Relaxed structures from a DFT study of CCC adsorbed on Si-terminated CoSi2(111)

They can include metastable forms and reference structures, such as a clean host or a free molecule. Learned potentials proposed many of the starting structures, and made any amorphous part.

A slab (C3Co36Si72), relaxed in rev-vdW-DF2 with the first 54 atoms held:
111
Lattice="11.3475 0 0 -5.6737 9.8272 0 0 0 25" pbc="T T F"
Si 0 2.184 6
Si 3.783 2.184 6
Si 7.565 2.184 6
Si -1.891 5.46 6
Si 1.891 5.46 6
Si 5.674 5.46 6
Si -3.782 8.735 6
Si 0 8.735 6
Si 3.783 8.735 6
Co 1.891 1.092 6.772
Co 5.674 1.092 6.772
Co 9.456 1.092 6.772
Co 0 4.368 6.772
Co 3.783 4.368 6.772
Co 7.565 4.368 6.772
Co -1.891 7.643 6.772
Co 1.891 7.643 6.772
Co 5.674 7.643 6.772
Si 0 0 7.544
Si 3.783 0 7.544
Si 7.565 0 7.544
Si -1.891 3.276 7.544
Si 1.891 3.276 7.544
Si 5.674 3.276 7.544
Si -3.783 6.552 7.544
Si 0 6.552 7.544
Si 3.783 6.552 7.544
Si 1.891 1.092 9.088
Si 5.674 1.092 9.088
Si 9.456 1.092 9.088
Si 0 4.368 9.088
Si 3.783 4.368 9.088
Si 7.565 4.368 9.088
Si -1.891 7.643 9.088
Si 1.891 7.643 9.088
Si 5.674 7.643 9.088
Co 0 0 9.861
Co 3.783 0 9.861
Co 7.565 0 9.861
Co -1.891 3.276 9.861
Co 1.891 3.276 9.861
Co 5.674 3.276 9.861
Co -3.783 6.552 9.861
Co 0 6.552 9.861
Co 3.783 6.552 9.861
Si 0 2.184 10.633
Si 3.783 2.184 10.633
Si 7.565 2.184 10.633
Si -1.891 5.46 10.633
Si 1.891 5.46 10.633
Si 5.674 5.46 10.633
Si -3.782 8.735 10.633
Si 0 8.735 10.633
Si 3.783 8.735 10.633
Si -1.875 3.265 12.183
Si 1.924 3.259 12.183
Si 5.69 3.251 12.187
Si 0.024 6.535 12.178
Si -3.778 6.554 12.184
Si 3.82 6.565 12.183
Si -5.621 9.819 12.204
Si -1.864 9.794 12.201
Si 1.912 9.793 12.196
Co 0.027 2.178 12.948
Co 3.8 2.15 12.943
Co 7.583 2.15 12.943
Co -1.899 5.474 12.929
Co 1.942 5.465 12.896
Co 5.679 5.451 12.924
Co 3.827 8.744 12.941
Co -3.741 8.716 12.99
Co 0.014 8.689 12.97
Si 0.022 4.386 13.623
Si 5.682 1.045 13.724
Si 1.899 1.087 13.749
Si 9.486 1.098 13.732
Si 3.795 4.341 13.702
Si 7.55 4.343 13.66
Si 1.936 7.641 13.723
Si 5.694 7.63 13.736
Si -1.869 7.618 13.812
Si 7.533 2.137 15.249
Si -1.986 5.405 15.2
Si 5.649 5.431 15.225
Si 1.974 5.473 15.166
Si 3.812 2.142 15.255
Si 0.03 2.28 15.281
Si 0.032 8.642 15.309
Si -3.734 8.715 15.317
Si 3.835 8.781 15.258
Co 0.018 4.546 15.875
Co 5.674 1.002 16.031
Co 3.767 4.318 16.013
Co 7.514 4.318 15.952
Co 5.694 7.642 16.047
Co 2.004 7.661 16.041
Co 1.888 1.13 16.062
Co 9.505 1.163 16.052
Co -1.903 7.483 16.207
Si 0.011 0.007 16.699
Si 7.639 0.02 16.674
Si 5.656 3.235 16.686
Si 7.466 6.448 16.742
Si 3.853 6.493 16.691
Si -1.929 9.768 16.692
Si 9.377 3.31 16.813
Si 1.857 3.322 16.895
C -1.005 5.962 17.071
Si 0.816 6.353 17.338
C -0.827 4.587 17.641
C 0.65 4.483 17.794

A slab (C3Co36Si72), relaxed in rev-vdW-DF2 with the first 54 atoms held:
111
Lattice="11.3475 0 0 -5.6737 9.8272 0 0 0 25" pbc="T T F"
Si 0 2.184 6
Si 3.783 2.184 6
Si 7.565 2.184 6
Si -1.891 5.46 6
Si 1.891 5.46 6
Si 5.674 5.46 6
Si -3.782 8.735 6
Si 0 8.735 6
Si 3.783 8.735 6
Co 1.891 1.092 6.772
Co 5.674 1.092 6.772
Co 9.456 1.092 6.772
Co 0 4.368 6.772
Co 3.783 4.368 6.772
Co 7.565 4.368 6.772
Co -1.891 7.643 6.772
Co 1.891 7.643 6.772
Co 5.674 7.643 6.772
Si 0 0 7.544
Si 3.783 0 7.544
Si 7.565 0 7.544
Si -1.891 3.276 7.544
Si 1.891 3.276 7.544
Si 5.674 3.276 7.544
Si -3.783 6.552 7.544
Si 0 6.552 7.544
Si 3.783 6.552 7.544
Si 1.891 1.092 9.088
Si 5.674 1.092 9.088
Si 9.456 1.092 9.088
Si 0 4.368 9.088
Si 3.783 4.368 9.088
Si 7.565 4.368 9.088
Si -1.891 7.643 9.088
Si 1.891 7.643 9.088
Si 5.674 7.643 9.088
Co 0 0 9.861
Co 3.783 0 9.861
Co 7.565 0 9.861
Co -1.891 3.276 9.861
Co 1.891 3.276 9.861
Co 5.674 3.276 9.861
Co -3.783 6.552 9.861
Co 0 6.552 9.861
Co 3.783 6.552 9.861
Si 0 2.184 10.633
Si 3.783 2.184 10.633
Si 7.565 2.184 10.633
Si -1.891 5.46 10.633
Si 1.891 5.46 10.633
Si 5.674 5.46 10.633
Si -3.782 8.735 10.633
Si 0 8.735 10.633
Si 3.783 8.735 10.633
Si -1.845 3.236 12.183
Si 1.902 3.276 12.2
Si 5.696 3.273 12.185
Si -3.761 6.529 12.182
Si 0.023 6.542 12.179
Si 3.79 6.544 12.203
Si -1.861 9.82 12.185
Si 1.938 9.823 12.184
Si 5.69 9.784 12.203
Co 0.034 2.138 12.941
Co 3.788 2.186 12.942
Co 7.603 2.185 12.923
Co -1.865 5.412 12.899
Co 5.682 5.461 12.944
Co 0.058 8.739 12.925
Co 1.887 5.47 12.966
Co -3.757 8.713 12.953
Co 3.788 8.711 12.987
Si -1.847 7.615 13.626
Si 1.92 1.062 13.732
Si 5.696 1.119 13.661
Si 9.473 1.082 13.735
Si 0.015 4.328 13.721
Si 3.772 4.384 13.721
Si 7.571 4.371 13.704
Si 5.7 7.639 13.748
Si 1.894 7.637 13.805
Si 3.796 2.232 15.249
Si 7.59 2.217 15.225
Si -1.885 5.376 15.166
Si 0.033 8.841 15.196
Si 0.056 2.112 15.258
Si 1.829 5.475 15.306
Si 5.661 5.456 15.257
Si -3.673 8.659 15.283
Si 3.78 8.706 15.314
Co -1.712 7.533 15.877
Co 9.482 1.077 16.047
Co 5.692 1.159 15.952
Co -0.011 4.256 16.041
Co 3.741 4.411 16.025
Co 7.561 4.403 16.017
Co 1.965 1.009 16.051
Co 5.746 7.628 16.062
Co 1.797 7.737 16.198
Si 7.556 0.134 16.733
Si 1.9 3.201 16.672
Si 9.395 3.243 16.695
Si 5.673 3.309 16.683
Si 3.775 6.61 16.685
Si -5.651 9.813 16.702
Si 3.887 0.044 16.812
Si -3.694 6.554 16.899
C 0.03 7.707 17.072
Si -0.551 5.938 17.338
C -1.25 8.244 17.642
C -2.083 7.02 17.797

A slab (C3Co36Si72), relaxed in rev-vdW-DF2 with the first 54 atoms held:
111
Lattice="11.3475 0 0 -5.6737 9.8272 0 0 0 25" pbc="T T F"
Si 0 2.184 6
Si 3.783 2.184 6
Si 7.565 2.184 6
Si -1.891 5.46 6
Si 1.891 5.46 6
Si 5.674 5.46 6
Si -3.782 8.735 6
Si 0 8.735 6
Si 3.783 8.735 6
Co 1.891 1.092 6.772
Co 5.674 1.092 6.772
Co 9.456 1.092 6.772
Co 0 4.368 6.772
Co 3.783 4.368 6.772
Co 7.565 4.368 6.772
Co -1.891 7.643 6.772
Co 1.891 7.643 6.772
Co 5.674 7.643 6.772
Si 0 0 7.544
Si 3.783 0 7.544
Si 7.565 0 7.544
Si -1.891 3.276 7.544
Si 1.891 3.276 7.544
Si 5.674 3.276 7.544
Si -3.783 6.552 7.544
Si 0 6.552 7.544
Si 3.783 6.552 7.544
Si 1.891 1.092 9.088
Si 5.674 1.092 9.088
Si 9.456 1.092 9.088
Si 0 4.368 9.088
Si 3.783 4.368 9.088
Si 7.565 4.368 9.088
Si -1.891 7.643 9.088
Si 1.891 7.643 9.088
Si 5.674 7.643 9.088
Co 0 0 9.861
Co 3.783 0 9.861
Co 7.565 0 9.861
Co -1.891 3.276 9.861
Co 1.891 3.276 9.861
Co 5.674 3.276 9.861
Co -3.783 6.552 9.861
Co 0 6.552 9.861
Co 3.783 6.552 9.861
Si 0 2.184 10.633
Si 3.783 2.184 10.633
Si 7.565 2.184 10.633
Si -1.891 5.46 10.633
Si 1.891 5.46 10.633
Si 5.674 5.46 10.633
Si -3.782 8.735 10.633
Si 0 8.735 10.633
Si 3.783 8.735 10.633
Si 5.696 3.249 12.191
Si -1.86 3.254 12.19
Si 1.904 3.268 12.199
Si -3.759 6.538 12.182
Si 0.035 6.535 12.19
Si 3.801 6.544 12.185
Si -5.657 9.815 12.185
Si -1.857 9.821 12.191
Si 1.916 9.813 12.178
Co 3.797 2.175 12.948
Co 7.593 2.161 12.945
Co -1.865 5.445 12.921
Co 5.69 5.438 12.918
Co -3.756 8.732 12.918
Co 0.034 8.723 12.945
Co 0.016 2.16 12.964
Co 1.92 5.458 12.964
Co 3.791 8.73 12.954
Si 1.906 1.079 13.729
Si 5.689 1.083 13.719
Si 0.019 4.357 13.72
Si 3.801 4.362 13.729
Si 7.585 4.358 13.699
Si -1.873 7.631 13.699
Si 5.698 7.63 13.674
Si 9.471 1.089 13.759
Si 1.901 7.632 13.759
Si 7.586 2.2 15.246
Si 5.716 5.437 15.21
Si -1.884 5.456 15.221
Si -3.742 8.71 15.21
Si -0.003 8.709 15.246
Si 3.816 8.716 15.215
Si -0.005 2.153 15.291
Si 3.772 2.19 15.26
Si 1.916 5.48 15.291
Co 1.878 1.067 16.05
Co 5.663 1.098 16.026
Co 0.021 4.356 16.02
Co 3.798 4.392 16.05
Co 7.577 4.357 16.014
Co -1.876 7.638 16.014
Co 5.716 7.619 15.952
Co 9.445 1.088 16.168
Co 1.889 7.655 16.168
Si 7.491 0.043 16.623
Si -1.884 3.343 16.687
Si 1.902 3.27 16.686
Si 5.677 3.283 16.693
Si -3.765 6.542 16.678
Si -0.054 6.511 16.687
Si -1.896 9.821 16.693
Si 3.916 6.515 16.847
Si -5.575 9.73 16.847
C 9.801 0.136 17.793
C 2.892 7.822 17.794
C 3.4 8.956 18.262

A slab (C3Co36Si72), relaxed in rev-vdW-DF2 with the first 54 atoms held:
111
Lattice="11.3475 0 0 -5.6737 9.8272 0 0 0 25" pbc="T T F"
Si 0 2.184 6
Si 3.783 2.184 6
Si 7.565 2.184 6
Si -1.891 5.46 6
Si 1.891 5.46 6
Si 5.674 5.46 6
Si -3.782 8.735 6
Si 0 8.735 6
Si 3.783 8.735 6
Co 1.891 1.092 6.772
Co 5.674 1.092 6.772
Co 9.456 1.092 6.772
Co 0 4.368 6.772
Co 3.783 4.368 6.772
Co 7.565 4.368 6.772
Co -1.891 7.643 6.772
Co 1.891 7.643 6.772
Co 5.674 7.643 6.772
Si 0 0 7.544
Si 3.783 0 7.544
Si 7.565 0 7.544
Si -1.891 3.276 7.544
Si 1.891 3.276 7.544
Si 5.674 3.276 7.544
Si -3.783 6.552 7.544
Si 0 6.552 7.544
Si 3.783 6.552 7.544
Si 1.891 1.092 9.088
Si 5.674 1.092 9.088
Si 9.456 1.092 9.088
Si 0 4.368 9.088
Si 3.783 4.368 9.088
Si 7.565 4.368 9.088
Si -1.891 7.643 9.088
Si 1.891 7.643 9.088
Si 5.674 7.643 9.088
Co 0 0 9.861
Co 3.783 0 9.861
Co 7.565 0 9.861
Co -1.891 3.276 9.861
Co 1.891 3.276 9.861
Co 5.674 3.276 9.861
Co -3.783 6.552 9.861
Co 0 6.552 9.861
Co 3.783 6.552 9.861
Si 0 2.184 10.633
Si 3.783 2.184 10.633
Si 7.565 2.184 10.633
Si -1.891 5.46 10.633
Si 1.891 5.46 10.633
Si 5.674 5.46 10.633
Si -3.782 8.735 10.633
Si 0 8.735 10.633
Si 3.783 8.735 10.633
Si -1.865 3.26 12.178
Si 1.909 3.262 12.185
Si 5.71 3.268 12.191
Si -3.758 6.524 12.191
Si 0.033 6.528 12.19
Si 3.797 6.543 12.199
Si -5.653 9.818 12.185
Si -1.866 9.812 12.182
Si 1.928 9.81 12.19
Co 3.812 2.179 12.917
Co 7.601 2.17 12.945
Co -1.861 5.436 12.945
Co 5.69 5.45 12.948
Co -3.764 8.712 12.917
Co 0.028 8.719 12.921
Co 0.01 2.178 12.954
Co 1.909 5.434 12.964
Co 3.813 8.733 12.964
Si 1.918 1.077 13.673
Si 5.694 1.078 13.698
Si 3.799 4.354 13.729
Si 7.583 4.357 13.719
Si -1.869 7.632 13.698
Si 1.912 7.631 13.72
Si 5.694 7.636 13.729
Si 9.468 1.079 13.76
Si 0.017 4.364 13.76
Si 0.037 2.163 15.215
Si 3.827 2.156 15.21
Si 7.565 2.155 15.246
Si -1.867 5.474 15.246
Si -3.737 8.711 15.21
Si 0.01 8.729 15.221
Si 1.889 5.426 15.291
Si 5.666 5.464 15.259
Si 3.81 8.754 15.291
Co 1.937 1.065 15.95
Co 5.692 1.085 16.014
Co 3.773 4.34 16.049
Co 7.558 4.372 16.025
Co -1.876 7.631 16.014
Co 1.915 7.629 16.02
Co 5.693 7.665 16.049
Co 9.457 1.101 16.169
Co -0.007 4.362 16.169
Si 9.384 3.317 16.623
Si 5.672 3.268 16.693
Si 3.796 6.543 16.686
Si -3.776 6.557 16.693
Si 0.011 6.617 16.688
Si -1.871 9.815 16.678
Si 1.839 9.785 16.688
Si 1.995 3.176 16.847
Si -5.536 9.788 16.847
C 10.463 1.267 17.794
C 0.352 3.408 17.794
C -0.373 2.399 18.262

A slab (C3Co36Si72), relaxed in rev-vdW-DF2 with the first 54 atoms held:
111
Lattice="11.3475 0 0 -5.6737 9.8272 0 0 0 25" pbc="T T F"
Si 0 2.184 6
Si 3.783 2.184 6
Si 7.565 2.184 6
Si -1.891 5.46 6
Si 1.891 5.46 6
Si 5.674 5.46 6
Si -3.782 8.735 6
Si 0 8.735 6
Si 3.783 8.735 6
Co 1.891 1.092 6.772
Co 5.674 1.092 6.772
Co 9.456 1.092 6.772
Co 0 4.368 6.772
Co 3.783 4.368 6.772
Co 7.565 4.368 6.772
Co -1.891 7.643 6.772
Co 1.891 7.643 6.772
Co 5.674 7.643 6.772
Si 0 0 7.544
Si 3.783 0 7.544
Si 7.565 0 7.544
Si -1.891 3.276 7.544
Si 1.891 3.276 7.544
Si 5.674 3.276 7.544
Si -3.783 6.552 7.544
Si 0 6.552 7.544
Si 3.783 6.552 7.544
Si 1.891 1.092 9.088
Si 5.674 1.092 9.088
Si 9.456 1.092 9.088
Si 0 4.368 9.088
Si 3.783 4.368 9.088
Si 7.565 4.368 9.088
Si -1.891 7.643 9.088
Si 1.891 7.643 9.088
Si 5.674 7.643 9.088
Co 0 0 9.861
Co 3.783 0 9.861
Co 7.565 0 9.861
Co -1.891 3.276 9.861
Co 1.891 3.276 9.861
Co 5.674 3.276 9.861
Co -3.783 6.552 9.861
Co 0 6.552 9.861
Co 3.783 6.552 9.861
Si 0 2.184 10.633
Si 3.783 2.184 10.633
Si 7.565 2.184 10.633
Si -1.891 5.46 10.633
Si 1.891 5.46 10.633
Si 5.674 5.46 10.633
Si -3.782 8.735 10.633
Si 0 8.735 10.633
Si 3.783 8.735 10.633
Si -1.858 3.26 12.194
Si 1.914 3.258 12.179
Si 5.686 3.256 12.181
Si -3.765 6.55 12.196
Si 0.021 6.534 12.19
Si 3.814 6.528 12.188
Si -5.642 9.814 12.188
Si -1.872 9.823 12.189
Si 1.915 9.816 12.183
Co 7.587 2.174 12.928
Co -1.875 5.449 12.935
Co 1.914 5.438 12.937
Co 5.701 5.437 12.948
Co 0.02 8.724 12.923
Co 3.808 8.722 12.92
Co 0.038 2.163 12.958
Co 3.782 2.172 12.97
Co -3.759 8.741 12.964
Si 5.693 1.087 13.702
Si 9.473 1.08 13.703
Si 0.017 4.359 13.704
Si 3.803 4.37 13.731
Si 7.583 4.351 13.722
Si -1.872 7.637 13.715
Si 1.909 7.639 13.692
Si 5.691 7.629 13.715
Si 1.903 1.077 13.789
Si 3.796 2.198 15.236
Si 7.605 2.153 15.227
Si -1.885 5.449 15.244
Si 1.915 5.503 15.234
Si 0.023 8.734 15.219
Si 3.792 8.732 15.217
Si 0.001 2.159 15.255
Si 5.69 5.43 15.268
Si -3.768 8.75 15.286
Co 5.682 1.104 16.002
Co 9.483 1.082 16.02
Co 7.571 4.347 16.042
Co 0.015 4.369 16.005
Co -1.878 7.638 16.023
Co 5.697 7.622 16.016
Co 1.895 7.66 16.004
Co 3.781 4.41 16.104
Co 1.901 1.07 16.253
Si 1.837 3.329 16.647
Si 7.571 0.008 16.691
Si -1.878 3.274 16.683
Si -3.768 6.538 16.685
Si 0.005 6.561 16.682
Si 3.783 6.637 16.67
Si -1.788 9.775 16.713
Si 5.609 9.754 16.71
Si 5.807 3.23 16.878
C 4.233 3.551 17.78
C 2.392 1.874 17.863
C 3.26 2.768 18.273
